Relaxed structures: amorphous Si70N24O6 at 2.441 g/cm³

A learned potential made each cell by melting and quenching, and DFT then relaxed it at 0 K.

A cell of the glass, at a fixed density (24 N, 6 O and 70 Si atoms), relaxed in r2SCAN+rVV10:
100
Lattice="11.772 0 0 0 11.772 0 0 0 11.772" pbc="T T T"
Si 1.933 1.185 0.083
Si 4.34 10.569 0.083
Si 2.44 7.243 0.176
N 3.23 3.911 0.288
Si 3.968 5.48 0.514
Si 9.513 1.942 0.633
Si 11.487 8.618 0.631
Si 0.198 11.445 0.721
Si 7.656 0.473 1.053
Si 1.781 3.287 1.158
Si 7.836 9.522 1.165
O 0.74 9.886 1.163
Si 11.759 5.017 1.435
Si 9.524 4.083 1.65
Si 7.584 5.45 1.639
Si 3.364 0.27 1.657
O 2.564 7.851 1.741
Si 5.593 9.173 1.702
N 4.17 5.808 2.239
Si 10.778 1.03 2.453
Si 3.946 7.536 2.604
Si 8.511 7.46 2.58
Si 4.583 2.036 2.777
Si 10.918 7.509 2.764
N 6.677 4.579 2.89
N 0.104 6.02 3.006
Si 6.756 1.32 3.091
Si 4.945 4.509 3.077
Si 1.608 2.573 3.433
N 9.252 3.749 3.361
N 11.632 2.275 3.458
Si 2.63 10.954 3.741
Si 7.604 3.419 3.802
O 11.191 8.565 3.993
Si 6.091 9.524 4.081
O 1.044 10.638 4.114
N 1.889 4.065 4.233
Si 10.455 3.138 4.443
Si 9.422 0.409 4.535
Si 0.701 5.292 4.537
Si 3.264 1.269 4.569
Si 7.183 7.369 4.637
Si 3.873 9.112 4.557
N 4.643 4.851 4.743
Si 11.596 9.881 4.867
Si 7.076 11.571 4.919
O 10.386 10.948 5.063
N 9.486 1.995 5.387
N 11.125 4.471 5.364
Si 3.03 4.653 5.374
N 7.229 3.746 5.509
N 1.91 6.037 5.625
Si 6.096 5.165 5.666
O 0.173 9.325 6.343
Si 8.349 2.77 6.532
Si 3.349 2 6.822
N 3.408 3.756 6.823
Si 7.96 7.911 6.763
Si 3.205 9.116 6.865
Si 10.608 4.835 7.013
Si 6.218 0.632 7.141
Si 2.044 7.01 7.073
Si 1.157 1.24 7.179
Si 8.056 10.204 7.197
N 5.494 5.563 7.309
N 9.237 3.855 7.516
N 7.625 1.603 7.608
Si 0.153 8.272 7.639
Si 9.952 7.006 7.66
N 4.656 1.214 7.804
N 6.568 10.889 7.912
Si 4.06 4.787 8.042
N 0.089 4.466 8.141
Si 6.221 6.978 8.113
Si 2.151 11.059 8.078
N 2.702 5.939 8.35
Si 4.537 8.554 8.696
Si 0.467 2.844 8.839
Si 8.314 0.984 9.185
Si 8.765 4.041 9.239
Si 1.271 5.269 9.162
Si 3.814 0.492 9.252
Si 9.152 10.526 9.273
Si 5.948 10.224 9.379
N 4.528 3.894 9.474
Si 1.013 9.587 9.452
N 1.708 3.715 9.766
Si 9.587 6.183 9.872
Si 10.064 2.283 10.099
Si 6.23 3.583 10.114
Si 7.408 6.949 10.158
N 5.171 11.566 10.349
Si 3.197 3.255 10.437
N 3.067 1.525 10.464
Si 3.049 8.945 10.516
Si 7.662 9.24 10.596
Si 10.936 10.254 10.719
Si 6.527 1.128 10.799
Si 0.15 6.436 11.195
Si 6.229 5.467 11.544

A cell of the glass, at a fixed density (24 N, 6 O and 70 Si atoms), relaxed in r2SCAN+rVV10:
100
Lattice="11.772 0 0 0 11.772 0 0 0 11.772" pbc="T T T"
Si 11.693 2.476 0.04
N 8.18 6.291 0.109
Si 6.879 10.325 0.115
Si 8.749 7.961 0.348
Si 4.529 5.816 0.421
Si 11.669 8.991 0.406
Si 2.194 5.826 0.55
N 5.398 9.473 0.596
Si 11.149 0.28 0.896
Si 8.739 0.71 1.054
N 7.744 10.999 1.448
Si 7.775 5.466 1.614
Si 4.186 1.458 1.722
O 3.453 0.017 1.932
Si 8.548 3.149 1.982
Si 10.924 3.561 1.952
N 8.589 8.419 2.02
Si 5.172 8.718 2.22
O 5.736 1.487 2.283
Si 0.816 5.246 2.338
Si 5.609 6.36 2.389
O 3.341 2.47 2.699
Si 0.237 8.904 2.651
Si 7.904 9.864 2.765
Si 2.652 8.882 2.895
Si 8.963 6.938 2.999
Si 0.33 0.234 3.197
Si 11.263 6.833 3.241
Si 2.619 11.208 3.286
O 7.725 2.919 3.416
N 6.352 9.348 3.475
Si 6.391 2.02 3.688
Si 0 2.518 3.888
N 8.886 10.65 3.979
Si 10.661 10.298 4.137
Si 3.588 2.94 4.259
Si 1.716 4.334 4.328
O 5.261 2.961 4.404
O 6.876 0.722 4.536
Si 4.883 6.63 4.671
Si 2.835 7.817 4.962
Si 6.321 8.377 5.046
Si 8.449 7.233 5.25
Si 8.028 11.549 5.248
Si 3.783 11.395 5.284
Si 11.437 6.621 5.553
Si 10.316 8.606 5.825
Si 10.528 2.75 5.859
Si 2.923 1.639 6.031
Si 1.814 5.963 6.135
Si 9.844 5.085 6.302
Si 2.506 9.752 6.333
N 5.833 9.145 6.598
Si 0.667 1.422 6.672
Si 4.247 5.601 6.784
Si 8.915 1.312 6.851
Si 6.97 10.419 7.048
Si 0.425 10.806 7.281
Si 6.581 1.807 7.801
Si 4.165 2.721 7.757
Si 4.753 8.556 7.828
Si 9.844 9.569 7.83
N 3.209 9.288 7.886
N 4.708 6.816 8.026
N 6.226 11.769 7.975
N 8.082 9.592 8.187
Si 1.016 5.774 8.531
Si 10.568 4.896 8.55
Si 1.181 2.118 8.797
N 1.027 10.655 9.013
Si 9.691 0.657 9.09
Si 2.445 4.053 9.082
N 10.529 9.073 9.318
Si 2.639 10.1 9.312
N 7.152 6.885 9.366
N 5.561 9.257 9.419
Si 5.506 11.143 9.414
Si 3.307 1.289 9.487
Si 5.486 6.257 9.516
Si 7.339 8.642 9.487
Si 10.817 2.676 9.642
N 9.839 6.131 9.577
N 3.806 11.384 9.574
N 0.72 7.092 9.686
Si 7.382 3.272 9.939
Si 11.245 10.622 9.853
Si 10.809 7.505 10.014
Si 8.248 5.773 10.205
Si 7.929 1.014 10.65
N 2.916 8.974 10.631
Si 5.366 4.127 10.722
N 6.556 11.58 10.719
N 4.847 7.04 10.953
Si 1.637 7.802 11.045
Si 4.594 8.706 10.996
N 7.836 9.058 11.096
Si 3.89 2.433 11.403
Si 1.962 3.692 11.369
N 11.399 10.645 11.597
N 10.416 7.888 11.665

A cell of the glass, at a fixed density (24 N, 6 O and 70 Si atoms), relaxed in r2SCAN+rVV10:
100
Lattice="11.772 0 0 0 11.772 0 0 0 11.772" pbc="T T T"
Si 3.944 11.511 0.31
Si 2.43 5.324 0.414
Si 11.385 10.363 0.385
Si 6.375 2.265 0.473
N 4.489 7.969 0.564
Si 10.145 0.622 0.861
Si 0.554 7.652 0.887
Si 7.474 5.024 0.952
N 5.767 5.479 1.058
Si 1.986 0.763 1.174
N 7.497 3.295 1.311
N 0.743 9.293 1.333
N 3.28 4.272 1.457
N 1.871 6.643 1.524
Si 7.894 11.073 1.599
Si 5.775 0.286 1.651
N 11.114 6.719 1.659
N 11.326 1.447 1.809
N 8.784 0.803 1.932
Si 9.442 7.243 1.88
Si 3.584 7.666 2.039
Si 2.273 3.085 2.241
N 8.509 5.785 2.179
Si 4.677 4.948 2.319
N 0.694 3.972 2.403
Si 8.322 2.335 2.532
Si 0.432 5.706 2.567
N 1.465 11.559 2.599
Si 1.631 9.848 2.691
Si 11.234 2.822 2.861
N 9.629 3.367 3.025
N 3.153 9.022 2.957
N 4.183 6.428 3.078
Si 11.719 0.401 3.197
N 9.409 8.318 3.312
Si 9.146 10.064 3.327
N 5.079 3.873 3.603
Si 9.094 4.921 3.619
N 10.721 10.87 3.781
N 7.254 2.1 3.851
Si 6.215 0.665 3.973
N 11.77 1.821 4.184
Si 3.574 3.021 4.236
N 1.095 9.233 4.222
Si 6.52 3.485 4.586
Si 11.114 5.885 4.59
Si 2.614 8.547 4.695
N 7.79 4.716 4.796
Si 3.688 6.465 4.799
Si 7.584 10.691 4.933
Si 10.097 7.946 4.955
Si 11.494 9.862 5.045
Si 4.287 1.08 5.396
Si 0.051 2.165 5.884
Si 2.66 4.573 5.884
Si 6.239 9.171 6.153
Si 0.174 4.5 6.265
Si 7.533 5.601 6.335
Si 5.549 6.893 6.312
Si 5.678 2.587 6.564
Si 4.591 10.79 6.628
Si 2.043 1.224 6.689
Si 2.811 9.408 6.938
Si 0.88 10.931 6.937
Si 9.1 7.285 7.035
Si 8.557 11.342 6.999
Si 10.673 0.675 7.304
Si 4.178 3.958 7.74
Si 7.04 1.165 7.848
Si 7.769 9.204 7.926
Si 10.392 5.279 8.009
Si 8.234 4.501 8.549
Si 5.039 6.091 8.551
Si 2.657 2.347 8.682
Si 5.347 11.591 8.664
O 1.716 5.801 8.977
Si 0.837 10.215 9.145
O 11.198 9.282 9.18
O 1.412 3.241 9.332
Si 2.769 8.906 9.319
Si 11.048 1.431 9.46
O 11.11 5.06 9.496
Si 3.018 6.641 9.471
Si 7.641 2.397 9.692
Si 0.878 4.686 9.808
Si 6.333 9.841 9.848
Si 4.109 1.119 10.128
N 5.98 6.385 10.101
Si 5.43 3.038 10.386
Si 7.696 6.01 10.442
Si 9.186 0.727 10.515
Si 10.835 8.665 10.654
Si 0.799 0.166 10.802
N 3.469 5.931 11.019
O 0.332 7.622 11.044
Si 4.354 9.329 11.136
Si 8.146 10.362 11.158
O 1.12 4.754 11.422
Si 8.779 8 11.381
Si 5.031 6.431 11.562

A cell of the glass, at a fixed density (24 N, 6 O and 70 Si atoms), relaxed in r2SCAN+rVV10:
100
Lattice="11.772 0 0 0 11.772 0 0 0 11.772" pbc="T T T"
Si 5.248 3.422 0.097
Si 10.527 10.686 0.26
Si 5.689 0.465 0.487
O 9.893 3.874 0.622
Si 4.176 7.347 0.765
Si 8.181 10.674 0.767
Si 3.13 2.927 0.965
Si 11.278 3.122 1.057
Si 8.759 5.012 1.077
Si 3.551 0.69 1.437
Si 0.57 9.829 1.445
N 7.14 0.209 1.454
Si 2.156 6.173 1.524
Si 9.99 7.071 1.606
O 10.897 1.662 1.721
Si 6.71 3.884 1.919
Si 8.175 8.499 2.019
O 0.158 3.996 2.286
Si 5.849 7.91 2.374
Si 2.273 10.956 2.575
Si 3.466 4.42 2.72
Si 0.493 7.386 2.759
Si 7.224 0.992 3.028
N 6.364 2.52 3.074
Si 5.569 5.555 3.142
Si 10.335 1.426 3.233
O 8.747 1.487 3.249
N 5.58 9.462 3.181
O 10.769 11.722 3.704
Si 4.046 9.998 3.802
Si 0.461 3.576 3.86
N 3.692 3.222 4.074
O 10.922 2.604 4.199
Si 8.933 8.933 4.277
N 6.812 11.652 4.316
Si 5.41 3.115 4.435
Si 6.837 9.872 4.358
Si 2.289 2.332 4.634
N 5.875 4.772 4.72
Si 0.464 5.814 4.7
Si 1.919 8.171 4.676
N 3.583 8.689 4.842
Si 10.433 10.685 4.947
N 4.199 11.408 4.859
Si 5.671 0.357 5.499
N 1.858 6.617 5.504
Si 2.65 0.113 5.563
Si 0.898 10.107 5.596
N 6.313 8.804 5.722
N 5.754 2.067 5.769
Si 7.804 7.997 6.204
Si 4.694 8.377 6.172
Si 5.871 5.542 6.267
N 4.581 6.667 6.406
Si 10.803 5.648 6.504
N 7.42 6.304 6.56
N 8.192 3.458 6.721
Si 9.416 0.09 6.8
Si 1.778 3.134 6.804
Si 2.943 6.137 6.764
N 2.926 4.438 7.013
N 5.963 11.325 6.99
Si 9.573 2.395 7.093
Si 6.61 2.833 7.124
Si 8.631 5.141 7.114
N 3.148 0.207 7.247
Si 11.453 3.632 7.546
N 5.693 4.268 7.469
N 4.156 9.276 7.614
Si 0.762 9.417 7.839
Si 4.474 10.98 7.792
Si 11.27 7.44 7.901
Si 7.314 0.041 8.014
Si 9.228 8.6 8.105
Si 4.136 4.064 8.222
Si 2.634 1.51 8.288
N 6.717 1.682 8.426
N 2.798 6.892 8.367
Si 10.556 10.648 8.456
Si 2.898 8.602 8.663
N 4.04 2.448 8.819
Si 10.107 2.712 9.36
N 4.733 11.626 9.387
Si 5.331 1.503 9.477
Si 9.284 4.994 9.489
Si 3.388 5.752 9.606
Si 11.288 6.453 10.013
Si 10.822 0.462 10.202
Si 1.362 0.914 10.222
Si 8.397 8.139 10.232
Si 7.506 10.29 10.229
Si 5.295 10.561 10.674
Si 7.625 5.996 10.905
Si 1.478 5.379 10.996
Si 3.55 9.074 10.962
N 5.713 1.854 11.125
Si 5.252 5.736 11.062
Si 1.264 3.04 11.329
Si 10.452 8.232 11.365
Si 2.218 10.894 11.743

A cell of the glass, at a fixed density (24 N, 6 O and 70 Si atoms), relaxed in r2SCAN+rVV10:
100
Lattice="11.772 0 0 0 11.772 0 0 0 11.772" pbc="T T T"
N 11.647 11.468 0.02
Si 2.892 10.371 0.301
N 1.967 1.744 0.392
N 9.14 9.487 0.389
Si 5.719 2.704 0.455
Si 1.513 5.441 0.486
Si 8.645 7.771 0.633
Si 10.774 1.021 0.712
O 4.284 11.126 0.717
N 11.707 8.691 0.755
Si 8.256 10.941 0.79
Si 10.959 7.103 0.974
N 9.382 0.361 1.373
Si 5.08 0.552 1.569
Si 7.761 3.261 1.649
Si 2.364 7.379 1.779
Si 1.202 9.356 1.817
Si 1.351 2.37 1.861
N 1.318 4.241 1.891
Si 5.013 6.084 2.034
N 11.589 1.682 2.175
N 3.941 7.462 2.405
Si 8.574 1.32 2.609
N 11.248 6.465 2.595
Si 7.291 6.971 2.634
Si 6.914 11.434 2.763
N 4.292 4.749 3.026
N 2.548 2.406 3.134
Si 2.701 4.14 3.167
Si 0.237 4.976 3.211
Si 3.751 1.099 3.339
Si 7.585 4.802 3.444
Si 10.576 2.061 3.607
N 10.864 3.79 3.759
Si 10.229 7.194 3.819
Si 4.211 8.506 3.88
Si 9.934 9.473 3.926
Si 0.735 10.187 4.044
Si 5.487 4.192 4.205
N 1.666 5.025 4.23
Si 3.104 10.718 4.155
Si 5.595 1.872 4.545
Si 6.508 8.144 4.529
Si 7.756 10.106 4.548
N 8.429 4.596 4.962
Si 10.123 4.555 5.107
N 10.751 6.146 5.093
N 10.685 1.376 5.28
Si 2.97 7.64 5.681
Si 11.432 11.584 5.671
Si 1.999 5.503 5.911
Si 0.943 8.777 6.018
Si 9.917 9.725 6.317
Si 5.49 4.969 6.418
Si 0.001 6.704 6.409
Si 3.437 11.259 6.416
Si 6.938 1.293 6.499
Si 4.308 1.747 6.505
Si 7.712 4.146 6.529
N 8.201 2.459 6.561
N 10.548 3.791 6.595
Si 9.927 2.161 6.685
Si 6.299 7.214 6.743
Si 7.747 10.916 7.013
Si 3.467 3.914 7.093
O 4.395 10.076 7.114
Si 4.376 8.419 7.311
Si 1.339 11.618 7.419
N 10.891 6.397 7.835
Si 10.205 4.81 7.938
N 8.461 5.01 7.859
N 10.18 1.468 8.285
Si 1.132 9.465 8.315
Si 7.828 6.563 8.485
Si 5.54 1.662 8.567
Si 9.355 11.691 8.702
O 4.09 8.033 8.885
Si 9.978 7.309 9.039
Si 6.199 11.22 8.972
Si 1.426 1.431 9.156
Si 3.317 2.905 9.235
Si 10.702 9.615 9.18
N 10.864 4.105 9.352
Si 11.063 2.378 9.58
O 5.045 10.323 9.703
Si 4.604 8.851 10.184
Si 7.106 2.381 10.35
Si 7.809 0.15 10.464
Si 3.075 4.983 10.636
Si 10.415 5.284 10.618
Si 6.886 6.785 10.775
O 5.894 8.128 10.831
Si 1.476 0.273 11.21
N 10.43 2.224 11.236
O 3.391 9.023 11.257
Si 9.066 3.438 11.434
Si 10.827 9.854 11.548
Si 3.37 2.762 11.583
Si 5.259 5.123 11.66
N 11.657 5.841 11.747

A cell of the glass, at a fixed density (24 N, 6 O and 70 Si atoms), relaxed in r2SCAN+rVV10:
100
Lattice="11.772 0 0 0 11.772 0 0 0 11.772" pbc="T T T"
Si 4.212 9.338 0.051
Si 5.845 3.547 0.254
Si 8.819 1.18 0.621
Si 6.441 1.379 0.747
Si 6.524 9.65 0.67
Si 7.745 7.737 0.917
N 9.506 11.361 0.899
Si 10.049 3.207 1.018
Si 0.193 8.926 1.035
Si 0.642 3.582 1.15
Si 2.659 0.49 1.243
Si 2.429 9.965 1.732
Si 3.899 6.236 1.77
Si 10.77 10.84 1.95
Si 4.75 0.822 2.353
Si 0.987 1.603 2.405
Si 5.299 4.399 2.352
Si 1.729 5.559 2.396
Si 5.119 10.183 2.383
Si 0.142 7.229 2.694
N 11.393 0.513 2.801
Si 7.151 7.049 3.052
Si 4.94 7.87 3.16
Si 9.393 3.657 3.3
Si 7.293 4.764 3.594
Si 4.227 2.792 3.688
Si 10.019 9.703 3.904
Si 10.708 5.567 4.056
Si 2.144 9.859 4.183
Si 1.955 2.636 4.276
Si 10.648 0.773 4.355
N 9.599 2.228 4.433
Si 8.186 8.428 4.556
Si 1.728 6.533 4.717
Si 0.271 8.52 4.737
N 9.637 11.182 4.756
Si 3.537 8.11 5.027
Si 0.72 4.553 5.346
N 7.108 4.593 5.333
N 2.637 1.395 5.364
N 4.76 2.865 5.36
N 0.137 0.665 5.592
Si 1.76 11.737 5.631
Si 9.548 6.899 5.72
Si 8.89 2.328 6.085
Si 6.127 3.451 6.143
Si 6.875 9.444 6.335
Si 9.059 11.184 6.382
Si 3.811 1.922 6.484
N 7.22 2.139 6.486
Si 8.316 5.126 6.531
N 7.346 11.119 6.606
N 9.477 3.806 6.715
N 9.592 0.991 6.947
Si 4.715 8.827 6.964
N 4.904 0.685 7.214
Si 11.299 1.093 7.153
N 2.388 11.291 7.249
Si 11.119 4.092 7.266
Si 6.669 0.764 7.409
N 9.763 9.931 7.352
N 5.511 4.138 7.606
Si 9.256 8.277 7.625
N 7.531 8.429 7.619
N 2.989 2.935 7.678
Si 4.053 10.986 7.715
N 0.084 2.575 7.812
N 11.714 11.63 8.215
Si 6.737 5.185 8.293
Si 6.293 7.529 8.431
Si 4.042 4.05 8.476
O 3.358 5.571 8.518
Si 1.57 2.662 8.743
Si 10.571 10.531 8.729
Si 1.525 11.522 8.715
N 7.218 0.876 9.13
O 1.934 7.743 9.084
Si 10.731 5.207 9.319
O 11.361 9.195 9.291
N 1.847 1.171 9.573
Si 9.585 7.106 9.617
Si 2.75 6.474 9.745
O 1.788 10.299 9.758
Si 8.812 1.179 9.935
Si 1.063 8.858 9.878
N 9.627 11.344 9.893
Si 4.344 10.997 10.095
Si 6.412 0.106 10.501
Si 9.407 3.652 10.495
Si 7.28 4.639 10.504
O 1.626 5.609 10.558
Si 3.968 3.275 10.714
Si 3.125 1.087 10.773
Si 1.708 3.966 10.792
Si 6.694 6.904 10.791
N 7.308 10.521 11.167
Si 9.036 10.428 11.26
Si 4.365 7.025 11.362
O 0.966 8.414 11.409
Si 9.781 8.253 11.689
